Relaxed surfaces of La4Pb4Th5O20 (Cmcm)

Miller indices refer to the conventional cell with roughly a = 23.0 Å, b = 21.7 Å, c = 5.7 Å. A slab's termination, or an adsorbate's site, needn't be the most stable one. Unless it was free, the lattice is the bulk crystal's, which may come from another functional.

A (110) slab (8 La, 40 O, 8 Pb and 10 Th atoms), relaxed in r2SCAN:
66
Lattice="5.7017 0 0 0 15.8262 0 0 0 29.7228" pbc="T T F"
Pb 4.276 11.796 7.929
O 2.898 10.015 7.957
O 5.655 10.015 7.957
La 4.276 8.31 8.117
O 0.041 12.142 9.743
O 2.809 12.142 9.743
Th 1.425 10.106 9.819
O 0.003 8.074 9.903
O 2.848 8.074 9.903
La 1.425 13.889 9.969
Pb 1.425 6.276 10.219
O 0.039 14.215 11.731
O 2.812 14.215 11.731
O 0.028 10.114 11.824
O 2.823 10.114 11.824
La 4.276 12.138 11.796
Pb 4.276 0.185 11.896
O 0.006 6.233 12.002
O 2.845 6.233 12.002
Th 4.276 8.226 11.957
Pb 4.276 4.43 12.192
O 2.852 0.423 13.661
O 5.7 0.423 13.661
Th 1.425 14.204 13.746
Th 1.425 10.238 13.811
O 0.035 12.233 13.816
O 2.816 12.233 13.816
O 2.853 8.247 13.91
O 5.7 8.247 13.91
O 2.869 4.27 13.998
O 5.684 4.27 13.998
Th 1.425 6.276 14.008
La 1.425 2.345 14.18
La 4.276 0.351 15.543
Th 4.276 12.246 15.715
O 0.018 14.252 15.725
O 2.833 14.252 15.725
O 0.002 10.275 15.813
O 2.849 10.275 15.813
O 2.886 6.289 15.907
O 5.666 6.289 15.907
Th 4.276 8.284 15.912
Th 4.276 4.318 15.977
O 0.001 2.273 16.062
O 2.849 2.273 16.062
Pb 1.425 14.092 17.531
O 2.857 12.289 17.721
O 5.696 12.289 17.721
Pb 1.425 2.511 17.827
Th 1.425 10.296 17.765
La 1.425 6.384 17.927
O 2.879 8.408 17.899
O 5.673 8.408 17.899
O 2.89 4.307 17.992
O 5.663 4.307 17.992
Pb 4.276 12.246 19.504
La 4.276 4.633 19.754
O 2.853 10.448 19.82
O 5.699 10.448 19.82
Th 4.276 8.416 19.904
O 2.892 6.38 19.98
O 5.66 6.38 19.98
La 1.425 10.212 21.606
Pb 1.425 6.726 21.794
O 0.047 8.507 21.766
O 2.804 8.507 21.766

A (311) slab (24 La, 120 O, 24 Pb and 30 Th atoms), relaxed in r2SCAN:
198
Lattice="16.822 0 0 4.7105 18.9293 0 0 0 28.9798" pbc="T T F"
Pb 12.746 13.521 7.276
O 13.058 15.575 7.703
O 4.317 15.356 7.906
O 10.26 5.699 8.059
O 0.584 0.75 8.182
La 9.838 3.177 8.209
O 9.172 1.085 8.274
Th 5.065 17.391 8.252
O 12.97 8.23 8.575
O 14.365 13.181 8.555
O 7.269 17.638 8.553
La 2.91 1.026 8.739
O 12.038 3.643 8.761
Th 12.493 5.904 8.847
O 15.659 17.668 8.818
Th 15.204 15.478 8.909
O 4.997 2.135 9.031
La 15.187 8.488 9.235
Pb 5.826 4.124 9.331
O 14.726 6.202 9.257
O 16.469 10.575 9.258
O 17.419 15.721 9.36
O 13.853 1.345 9.457
O 8.148 4.317 9.493
Pb 11.668 16.254 9.469
Th 17.867 18.065 9.512
La 8.959 6.493 9.6
O 20.247 18.126 9.597
O 19.109 13.329 9.75
La 4.32 14.229 9.752
O 11.794 18.322 9.825
Th 16.092 1.789 9.896
O 16.627 4.015 9.946
Pb 18.493 11.173 9.918
Th 9.442 0.061 10.152
Pb 11.828 9.299 10.167
O 5.459 16.314 10.23
O 11.074 7.093 10.274
O 1.712 2.093 10.375
O 10.096 2.411 10.428
O 13.707 16.369 10.364
Pb 1.919 4.422 10.468
La 15.112 11.944 10.578
O 13.961 9.828 10.742
Pb 7.642 16.858 10.718
O 3.552 0.097 10.805
O 11.826 0.271 10.946
Th 12.429 2.659 10.895
O 12.922 5.025 10.912
O 15.538 14.368 10.883
La 5.802 0.984 10.993
O 6.222 3.361 11.323
Th 15.267 5.325 11.403
O 15.797 7.77 11.379
Th 17.891 14.653 11.407
O 14.718 2.961 11.531
O 17.308 12.192 11.475
O 18.337 17.152 11.509
O 9.034 5.855 11.806
O 20.204 14.956 11.8
O 16.581 0.873 11.927
O 8.056 1.181 11.866
Th 8.666 3.495 11.957
O 17.593 5.699 12.025
La 20.761 17.393 12.012
Pb 18.002 7.925 12.131
Th 2.143 1.229 12.544
O 12.047 8.697 12.515
Pb 14.313 15.727 12.492
O 14.64 17.965 12.517
O 2.616 3.611 12.556
O 10.97 3.8 12.599
La 11.519 6.181 12.566
O 6.423 17.741 12.586
Th 14.412 8.887 13.048
O 14.873 11.368 13.011
O 4.536 1.507 13.084
O 12.82 1.711 13.142
O 13.933 6.562 13.077
O 16.48 15.875 13.068
Th 17.009 18.306 13.168
La 4.903 3.852 13.272
O 7.224 4.671 13.608
O 16.764 9.212 13.607
O 18.343 13.744 13.647
Th 15.178 2.032 13.71
O 15.717 4.439 13.687
Pb 7.876 6.822 13.684
La 17.113 11.576 13.76
O 19.35 18.583 13.751
Pb 8.702 0.292 13.949
O 0.716 2.338 14.121
O 9.074 2.55 14.12
Th 1.224 4.733 14.233
O 1.79 7.144 14.221
O 10.063 7.382 14.206
La 10.856 9.506 14.238
Pb 3.66 14.284 14.173
O 4.397 16.474 14.251
Th 11.458 2.923 14.746
O 12.996 10.111 14.728
La 6.536 17.079 14.741
O 2.619 0.274 14.774
O 10.893 0.511 14.758
Pb 13.732 12.301 14.807
O 3.609 5.106 14.859
O 11.966 5.318 14.859
Pb 3.98 7.364 15.031
O 14.864 8.002 15.229
La 17.102 15.009 15.22
Pb 4.807 0.834 15.295
O 13.787 3.217 15.292
Th 14.326 5.624 15.27
O 15.871 12.841 15.333
O 5.459 2.985 15.371
O 17.451 17.373 15.373
La 7.78 3.804 15.707
O 16.684 5.945 15.838
Th 17.206 8.279 15.811
O 15.571 1.094 15.902
O 8.146 6.149 15.896
O 17.734 10.71 15.912
Th 19.803 17.698 15.932
O 19.342 15.217 15.969
La 1.164 1.475 16.414
O 1.712 3.856 16.381
O 10.066 4.045 16.424
Th 10.54 6.426 16.436
O 10.97 8.844 16.394
O 2.752 8.62 16.463
Pb 3.079 10.858 16.487
O 5.346 17.888 16.464
Pb 16.213 18.66 16.849
O 11.911 1.957 16.955
Th 4.016 4.16 17.022
La 13.454 9.192 16.968
O 4.627 6.475 17.113
O 12.924 6.783 17.052
O 3.649 1.8 17.174
O 14.011 11.628 17.18
O 14.787 4.694 17.449
O 15.878 9.433 17.471
O 16.906 14.393 17.505
Th 14.237 2.331 17.577
Th 16.324 11.932 17.573
O 18.417 18.815 17.601
O 6.46 4.295 17.657
La 6.88 6.671 17.987
O 17.678 7.384 18.034
O 16.582 2.631 18.068
Th 17.075 4.997 18.084
O 18.677 12.217 18.097
O 9.13 7.559 18.175
O 20.254 16.757 18.238
Pb 9.75 9.726 18.262
La 19.102 14.641 18.402
Pb 10.763 3.234 18.512
O 2.586 5.245 18.552
O 10.97 5.563 18.605
O 3.685 10.216 18.616
O 1.609 0.563 18.706
Th 3.24 7.595 18.827
O 11.934 10.271 18.75
Pb 5.565 17.286 18.813
O 12.877 3.64 19.034
Th 13.412 5.867 19.084
Pb 15.722 15.412 19.062
O 5.598 8.263 19.155
La 13.073 12.356 19.228
O 15.105 13.256 19.23
La 3.723 1.163 19.38
O 13.968 8.459 19.383
O 4.535 3.338 19.487
O 15.651 6.311 19.523
Th 16.348 8.52 19.467
Pb 5.724 10.331 19.511
Pb 6.857 3.532 19.648
O 16.796 10.864 19.62
O 14.778 1.454 19.722
O 17.746 16.01 19.721
La 19.028 18.097 19.744
O 7.685 5.52 19.949
Th 17.012 1.752 20.133
Th 19.011 11.107 20.071
O 17.466 4.013 20.219
La 9.773 6.63 20.241
O 18.556 8.917 20.162
O 10.124 8.947 20.427
O 19.849 13.404 20.425
O 21.244 18.355 20.404
O 3.51 6.57 20.706
Th 12.328 9.194 20.728
La 2.845 4.479 20.771
O 12.099 6.906 20.798
O 2.423 1.956 20.921
O 13.076 11.229 21.074
O 4.335 11.01 21.277
Pb 4.647 13.064 21.703

A (331) slab (24 La, 120 O, 24 Pb and 30 Th atoms), relaxed in r2SCAN with the first 87 atoms held:
198
Lattice="15.8262 0 0 0.8986 23.2861 0 0 0 29.0469" pbc="T T F"
Pb 14.214 10.429 12.113
Th 6.423 10.45 12.09
O 8.476 16.229 12.137
O 4.488 16.309 12.102
O 8.267 4.519 12.207
La 10.337 10.375 12.171
O 12.462 16.156 12.188
La 0.549 14.069 12.375
O 2.519 19.773 12.444
Th 4.478 13.941 12.512
O 6.599 19.705 12.524
O 6.313 8.026 12.587
Th 8.438 13.833 12.629
O 10.313 7.893 12.7
Th 12.403 13.786 12.681
O 10.491 19.615 12.672
O 4.436 11.545 13.005
Th 6.489 17.327 13.048
Th 2.524 17.375 12.997
O 4.615 23.268 12.977
O 8.615 23.134 13.091
O 12.409 11.388 13.234
O 8.329 11.456 13.154
Th 10.449 17.219 13.165
La 14.379 17.092 13.303
O 5.762 3.356 13.471
O 6.452 14.932 13.541
O 2.466 15.005 13.489
La 4.59 20.785 13.506
O 10.44 14.852 13.576
Th 8.504 20.71 13.587
Pb 16.54 20.731 13.565
O 14.448 14.766 13.723
Pb 12.289 20.543 13.769
O 16.306 18.491 13.891
Th 5.746 0.918 14.006
O 4.488 18.351 13.989
La 1.955 0.841 14.09
O 8.267 6.616 14.144
O 8.476 18.323 14.071
O 12.462 18.277 14.148
Pb 9.519 0.695 14.248
O 2.519 21.924 14.432
Pb 3.991 4.31 14.536
O 6.313 10.147 14.546
O 6.599 21.85 14.506
La 7.642 4.282 14.567
O 10.491 21.709 14.607
O 10.313 10.044 14.688
O 3.716 2.018 14.858
O 4.436 13.64 14.94
O 7.716 1.915 15.001
La 6.387 7.781 14.98
Pb 10.038 7.752 15.011
O 8.329 13.498 15.041
O 12.409 13.424 15.115
Pb 4.51 11.368 15.299
O 5.762 5.447 15.403
O 2.466 17.072 15.399
Th 8.283 11.145 15.54
La 12.074 11.222 15.456
O 6.452 17.026 15.476
O 10.44 16.998 15.558
O 14.448 16.857 15.655
Pb 2.638 14.806 15.778
O 16.306 20.583 15.823
Th 6.423 14.639 15.959
La 10.337 14.564 16.04
Pb 14.214 14.617 15.982
O 8.476 20.417 16.005
O 4.488 20.497 15.971
O 8.267 8.707 16.075
O 12.462 20.344 16.057
La 16.375 18.257 16.243
O 1.62 0.675 16.313
O 5.7 0.607 16.392
Th 4.478 18.13 16.381
O 9.593 0.517 16.541
O 6.313 12.214 16.455
Th 8.438 18.021 16.498
Th 12.403 17.974 16.55
O 10.313 12.081 16.569
O 3.716 4.17 16.846
O 4.436 15.734 16.874
Th 6.489 21.516 16.917
Th 2.524 21.563 16.866
O 7.716 4.036 16.96
O 10.368 9.357 7.755
O 8.541 12.304 8.348
O 12.325 12.118 8.363
O 6.735 15.561 8.742
Th 8.534 9.799 8.879
Th 12.231 9.777 8.854
O 10.407 15.473 8.883
O 12.544 7.582 9.2
O 4.756 19.029 9.188
Th 10.465 13.119 9.318
O 8.488 18.907 9.275
O 8.214 7.664 9.377
La 14.301 12.871 9.44
Th 6.651 13.199 9.369
O 6.71 22.324 9.647
La 4.769 16.517 9.715
O 6.603 10.967 9.765
Pb 12.237 16.344 9.829
Th 8.527 16.534 9.765
Pb 16.277 16.636 9.839
O 14.309 10.665 9.859
O 10.375 10.817 9.875
O 16.024 14.528 10.002
La 2.954 19.804 10.119
O 4.711 14.234 10.195
Th 6.661 19.98 10.191
O 8.221 2.376 10.302
O 12.508 14.118 10.314
O 8.46 14.178 10.335
Pb 10.33 19.763 10.263
O 2.547 17.566 10.466
Pb 4.035 0.028 10.577
La 7.566 0.095 10.677
O 10.219 5.712 10.712
O 6.577 17.611 10.75
O 6.133 5.861 10.818
O 10.487 17.572 10.801
O 4.604 21.09 11.024
La 6.431 3.634 11.106
O 4.408 9.483 11.146
Pb 9.964 3.598 11.154
La 12.052 7.035 11.161
O 12.325 9.332 11.227
O 8.619 21.033 11.217
O 8.341 9.412 11.265
Th 8.284 7.014 11.438
Pb 4.536 7.277 11.517
O 5.775 1.239 11.565
O 6.487 12.876 11.702
O 10.453 12.893 11.705
O 14.44 12.703 11.827
O 2.41 12.788 11.795
Pb 2.668 10.622 12.01
O 16.291 16.484 12.036
Th 10.406 21.471 16.909
O 8.334 15.731 17.132
O 12.381 15.707 17.249
O 5.765 7.575 17.308
Th 7.539 1.567 17.395
La 3.754 1.724 17.382
O 6.425 19.044 17.422
O 2.473 19.205 17.412
La 14.301 21.253 17.417
Pb 15.689 1.576 17.602
O 14.43 18.887 17.633
O 10.463 19.073 17.617
Th 5.756 5.057 17.751
O 8.518 22.502 17.804
O 4.487 22.474 17.877
O 16.258 22.616 17.917
Pb 11.133 1.269 17.959
O 8.274 10.757 18.075
O 5.763 2.797 18.241
O 12.212 22.322 18.171
Pb 9.331 4.658 18.318
La 7.666 8.403 18.355
O 6.314 14.296 18.387
O 1.732 2.678 18.474
La 2.201 4.965 18.63
Pb 4.171 8.389 18.555
O 10.33 14.268 18.58
O 9.305 2.345 18.745
La 6.47 11.93 18.814
O 4.374 17.774 18.798
O 7.693 6.058 18.872
Pb 10.026 11.98 18.904
O 4.082 6.133 19.022
O 8.357 17.932 19.023
Pb 4.542 15.485 19.183
O 5.871 9.6 19.292
O 12.401 17.765 19.283
O 6.355 21.024 19.35
O 2.469 21.24 19.283
Th 8.232 15.312 19.375
La 12.028 15.408 19.413
Th 6.204 18.758 19.684
Pb 2.593 18.935 19.691
La 10.342 18.559 19.835
Pb 14.541 18.592 19.782
O 14.735 20.742 19.761
O 3.62 1.104 19.902
O 15.637 1.328 19.933
O 8.23 13.034 19.865
Th 4.437 22.104 20.134
O 6.385 16.445 20.221
La 16.474 22.338 20.252
O 10.208 16.37 20.374
Th 1.809 2.049 20.692
O 1.997 4.244 20.65
O 4.409 19.796 20.743
O 2.633 23.08 21.344

A (241) slab (24 La, 120 O, 24 Pb and 30 Th atoms), relaxed in r2SCAN with the first 84 atoms held:
198
Lattice="16.822 0 0 -4.9522 22.7712 0 0 0 28.6639" pbc="T T F"
O 6.042 1.113 12.02
O 0.993 15.389 12.024
O -1.745 18.319 11.957
O 3.793 12.488 12.146
O 6.735 18.116 12.143
O 3.892 21.074 12.078
Th 3.689 1.646 12.429
La 0.937 4.508 12.397
La 6.891 15.884 12.417
La 15.158 7.292 12.525
La 4.29 18.667 12.545
Th 1.537 21.53 12.512
O 15.314 5.06 12.798
O 1.434 10.687 12.796
O 1.335 2.102 12.863
O 4.233 7.786 12.918
O -0.815 22.063 12.921
O 9.798 2.012 13.009
O 6.971 4.857 12.984
O 1.905 19.174 13.018
O 4.763 16.231 13.076
O 7.675 21.911 13.117
Th 1.903 8.296 13.335
Th 4.619 5.387 13.397
Pb -0.714 11.126 13.406
Pb 7.937 19.669 13.4
Th 7.415 2.502 13.475
Th 5.268 22.449 13.495
O 13.409 3.193 13.684
O -0.476 8.823 13.675
O 16.249 0.299 13.77
O 2.331 5.98 13.831
O -2.711 20.25 13.818
O 7.901 0.186 13.894
O 5.075 3.044 13.882
O 0.015 17.346 13.909
O 2.825 14.422 14.009
La 13.956 0.936 14.129
O 5.742 20.1 14.056
Pb -2.158 18.05 14.205
Pb 11.936 20.899 14.199
La 2.72 11.988 14.295
La 0.574 15.05 14.369
La 11.112 3.331 14.535
Pb 8.18 6.139 14.465
Pb 5.453 8.989 14.459
O 14.374 6.938 14.608
O 0.469 12.616 14.655
O 3.171 1.223 14.782
O 0.345 4.081 14.77
O 6.005 6.788 14.846
O 3.28 9.693 14.755
O 0.963 21.058 14.833
O 8.819 3.969 14.894
O 11.66 1.074 14.98
O 3.771 18.215 14.989
Th 0.831 1.765 15.188
Th 14.849 4.589 15.169
Pb 12.179 7.37 15.264
Pb 4.008 15.912 15.258
Th 1.391 18.742 15.329
Th -1.325 21.651 15.267
O 12.441 5.127 15.547
O 1.389 7.864 15.646
O -1.469 10.808 15.588
O 15.271 2.255 15.655
O 4.109 4.975 15.743
O -0.939 19.252 15.746
O -3.677 22.181 15.679
O 6.911 2.165 15.8
O 1.86 16.351 15.868
O 4.803 21.979 15.866
La -0.996 8.371 16.119
La 4.958 19.747 16.139
Th 4.557 2.621 16.234
Th 1.757 5.509 16.152
La 13.226 11.154 16.247
La 2.357 22.53 16.267
O 13.381 8.923 16.521
O -0.499 14.55 16.518
O 2.205 3.155 16.643
O -0.597 5.965 16.586
O 2.301 11.649 16.64
O 5.039 8.72 16.707
Pb 10.749 22.718 7.81
O 11.672 20.853 7.904
O 2.5 3.014 8.243
La 2.758 0.822 8.758
La 0.329 3.494 8.758
O 0.5 1.168 8.88
O 3.455 6.685 9.151
O 8.948 1.03 9.288
O 6.103 3.811 9.295
O 6.701 20.962 9.325
Pb 1.29 7.233 9.626
Th 3.898 4.439 9.653
Th 6.744 1.554 9.869
O 1.488 4.927 9.946
O -0.463 16.741 9.877
O -3.189 19.437 9.884
La 11.34 20.061 9.939
Th 4.465 21.525 9.921
O 10.362 22.222 9.941
O 4.345 1.832 9.977
Th 7.049 18.654 9.976
O 2.056 13.584 10.15
Pb -2.61 17.293 10.189
O 4.931 19.227 10.238
O 2.174 22.092 10.199
O 4.691 10.567 10.287
Pb 0.018 14.476 10.287
O 7.513 16.558 10.323
La 4.582 8.13 10.588
Pb 10.176 2.294 10.735
Pb 7.353 5.141 10.71
La 2.51 11.245 10.698
O -0.466 3.027 10.803
La 8.127 22.154 10.779
O 2.306 0.203 10.897
O 2.422 8.815 10.854
O 8.767 19.824 11.016
O 7.981 2.929 11.148
O 5.206 5.852 11.058
O 10.771 0.084 11.187
O 2.838 17.121 11.244
O 0.094 20.119 11.18
O 5.62 14.34 11.299
Th -0.092 0.753 11.485
Pb 5.845 12.082 11.497
Pb 14.093 3.524 11.577
Th 0.676 17.841 11.626
Th -2.114 20.631 11.588
Th 3.34 14.922 11.71
O 14.406 1.257 11.813
O 3.367 3.907 11.815
O 0.498 6.936 11.789
O -4.557 21.158 11.789
O 4.913 0.254 16.71
O 10.69 2.997 16.791
O 7.886 5.864 16.821
O 2.836 20.082 16.757
Pb -2.578 14.975 17.093
Pb 10.92 0.822 17.186
Th 2.679 9.246 17.225
Th 8.299 3.551 17.266
Th 5.501 6.398 17.309
Th -0.068 12.121 17.288
O -2.392 12.817 17.323
O 14.299 4.144 17.437
O 0.32 1.307 17.483
O 11.309 7.177 17.527
O 0.426 9.76 17.485
O 5.959 4.016 17.637
O 3.126 6.88 17.556
O -1.922 21.187 17.553
O 0.877 18.301 17.701
O 8.725 1.249 17.865
La 12.044 4.939 17.899
Pb 14.977 2.037 18.021
La 0.748 15.82 18.009
Pb 6.222 10.018 18.063
Pb 3.535 12.775 18.069
La -1.302 18.93 18.124
Pb -4.058 21.961 18.07
O 12.444 10.578 18.206
O -1.495 7.937 18.341
O -1.438 16.536 18.347
O 1.264 5.071 18.378
O 1.529 13.716 18.374
O 3.989 2.198 18.459
O 6.873 7.969 18.497
O 4.126 10.648 18.534
La 9.003 7.083 18.608
O 9.789 4.773 18.687
O 1.831 22.097 18.671
Th 13.118 8.562 18.846
Th 1.665 2.734 18.937
Th -1.132 5.599 18.869
Th -0.57 22.636 18.986
Pb 1.981 19.857 19.051
O 13.476 6.163 19.276
O -0.297 11.429 19.323
O 2.171 0.415 19.449
O -0.575 3.298 19.351
O 4.769 5.895 19.436
O 2.092 8.61 19.395
O -0.155 20.321 19.532
O 7.674 3.189 19.755
Th 2.497 6.377 19.76
Th -0.218 9.26 19.75
La 5.198 3.632 19.89
La 7.802 0.923 19.979
O 0.239 6.79 20.259
O 5.675 1.172 20.422
O 2.849 4.063 20.353
O 14.482 9.283 20.38
O 8.731 6.397 20.682
Pb 9.331 4.417 20.847

A (331) slab (24 La, 120 O, 24 Pb and 30 Th atoms), relaxed in r2SCAN with the first 82 atoms held:
198
Lattice="15.8262 0 0 0.8986 23.2861 0 0 0 28.7202" pbc="T T F"
O 2.519 3.02 12.031
O 6.599 2.952 12.11
Th 5.377 20.475 12.099
O 7.212 14.559 12.173
Th 9.337 20.367 12.216
O 10.491 2.862 12.259
O 11.211 14.426 12.287
Th 13.302 20.319 12.268
Th 2.524 0.622 12.584
Th 6.489 0.574 12.635
O 4.615 6.515 12.564
O 5.335 18.079 12.592
O 8.615 6.382 12.678
O 9.227 17.989 12.741
Th 10.449 0.466 12.752
O 13.307 17.921 12.821
La 14.379 0.339 12.89
La 4.59 4.032 13.093
O 6.66 9.889 13.058
O 3.365 21.538 13.076
O 7.35 21.465 13.128
Pb 0.714 3.978 13.152
Th 8.504 3.957 13.174
O 11.339 21.385 13.162
O 15.347 21.299 13.31
Pb 12.289 3.79 13.356
O 0.479 1.739 13.478
O 4.488 1.598 13.576
Th 6.645 7.451 13.593
O 12.462 1.524 13.735
O 8.476 1.57 13.658
La 2.853 7.374 13.677
O 9.166 13.149 13.73
Pb 10.417 7.228 13.835
O 2.519 5.172 14.018
O 6.599 5.098 14.092
Pb 4.89 10.844 14.123
O 7.212 16.681 14.133
O 10.491 4.956 14.194
La 8.54 10.815 14.154
O 11.211 16.578 14.275
O 4.615 8.552 14.445
O 5.335 20.173 14.527
O 8.615 8.449 14.587
La 7.286 14.314 14.567
Pb 10.936 14.286 14.598
O 9.227 20.032 14.628
O 13.307 19.958 14.702
Pb 5.409 17.901 14.885
O 2.466 0.319 14.986
O 6.66 11.98 14.99
La 12.973 17.755 15.043
O 10.44 0.245 15.145
O 6.452 0.273 15.062
Th 9.182 17.678 15.127
O 14.448 0.104 15.242
O 0.479 3.83 15.41
Pb 3.537 21.339 15.364
Th 7.322 21.172 15.546
O 12.462 3.591 15.644
O 4.488 3.744 15.558
O 8.476 3.664 15.592
La 11.236 21.097 15.627
Pb 15.112 21.151 15.569
O 9.166 15.24 15.662
La 0.549 1.504 15.83
O 2.519 7.208 15.9
Th 4.478 1.377 15.968
O 6.599 7.14 15.979
O 7.212 18.748 16.042
Th 12.403 1.221 16.136
Th 8.438 1.269 16.085
O 10.491 7.05 16.128
O 11.211 18.614 16.156
O 4.615 10.703 16.433
Th 2.524 4.81 16.453
Th 6.489 4.763 16.504
O 8.615 10.57 16.547
O 5.335 22.267 16.461
Th 10.449 4.655 16.621
O 9.227 22.177 16.61
O 13.307 22.109 16.689
O 5.655 19.338 7.635
O 9.441 19.1 7.915
O 3.579 22.137 8.24
O 7.604 22.207 8.299
O 11.246 22.087 8.367
Th 3.75 19.867 8.678
Th 7.443 19.975 8.665
O 4.725 2.383 8.791
O 8.503 2.237 8.873
O 3.096 17.784 8.902
La 15.279 19.559 8.934
Th 11.136 19.931 8.9
O 14.764 17.509 9.102
Pb 1.758 23.028 9.105
La 5.508 23.22 9.234
O 6.708 5.657 9.278
O 1.409 20.694 9.408
Pb 13.125 22.95 9.401
Th 9.371 23.229 9.378
O 13.302 20.605 9.649
La 2.896 3.179 9.758
Th 6.629 3.276 9.8
O 9.106 9.06 9.813
O 5.55 20.84 9.823
Pb 10.36 3.078 9.906
O 9.401 20.869 9.936
O 2.552 1.017 10.148
O 10.902 12.606 10.059
Pb 4.909 6.614 10.196
O 7.278 12.536 10.248
O 10.507 0.834 10.346
O 6.592 0.937 10.319
La 8.469 6.625 10.302
O 5.634 16.088 10.394
Pb 10.779 10.274 10.532
O 12.876 15.786 10.508
O 4.607 4.419 10.625
La 7.304 10.173 10.725
O 8.622 4.334 10.779
La 12.693 13.749 10.752
Pb 5.549 13.93 10.799
O 9.195 15.797 10.873
Pb 3.512 17.128 10.883
O 7.436 19.238 11.027
O 3.493 19.513 11.048
O 6.704 7.877 11.123
O 11.288 19.287 11.148
Pb 14.898 16.966 11.155
Th 9.113 13.573 11.305
O 15.297 19.315 11.253
O 1.389 22.88 11.476
Th 7.281 17.017 11.745
O 13.355 22.625 11.714
O 5.384 22.875 11.69
O 9.199 11.037 11.844
La 11.161 16.9 11.823
La 1.479 20.612 11.84
O 9.388 22.809 11.753
La 14.347 4.517 16.88
La 4.665 8.23 16.897
O 6.627 14.092 16.876
O 6.438 2.32 16.967
O 10.442 2.255 17.03
O 2.471 2.505 17.006
Th 8.546 8.113 16.975
O 14.438 2.249 17.245
Th 6.713 11.557 17.415
O 0.53 5.814 17.468
O 4.538 5.842 17.572
Pb 0.928 8.163 17.566
O 9.122 17.252 17.597
O 12.333 5.616 17.673
O 8.391 5.891 17.693
Pb 12.314 8.001 17.838
O 6.631 9.333 17.847
Pb 10.277 11.199 17.921
O 7.204 20.795 17.942
La 3.133 11.38 17.968
La 8.523 14.956 17.995
O 11.219 20.711 18.095
O 2.95 9.343 18.212
Pb 5.048 14.855 18.188
O 10.192 9.041 18.326
O 8.335 0.906 18.401
O 4.421 1.01 18.374
La 7.358 18.505 18.418
O 8.548 12.593 18.472
Pb 10.917 18.515 18.524
O 12.375 0.827 18.572
O 4.924 12.523 18.661
O 6.425 4.26 18.784
Pb 5.466 22.052 18.814
O 10.276 4.289 18.898
O 6.72 16.069 18.908
Th 9.197 21.853 18.92
La 12.93 21.95 18.962
O 2.524 4.525 19.072
Th 6.455 1.901 19.342
Pb 2.701 2.179 19.319
O 14.417 4.435 19.312
O 9.118 19.472 19.442
La 10.318 1.91 19.486
Pb 14.068 2.102 19.615
O 1.062 7.621 19.618
Th 4.69 5.198 19.821
La 0.548 5.57 19.787
O 12.73 7.345 19.819
O 7.324 22.892 19.847
O 11.101 22.746 19.929
Th 12.076 5.262 20.042
Th 8.383 5.154 20.055
O 8.222 2.922 20.421
O 4.58 3.043 20.354
O 12.247 2.992 20.48
O 6.385 6.029 20.805
O 10.171 5.791 21.085
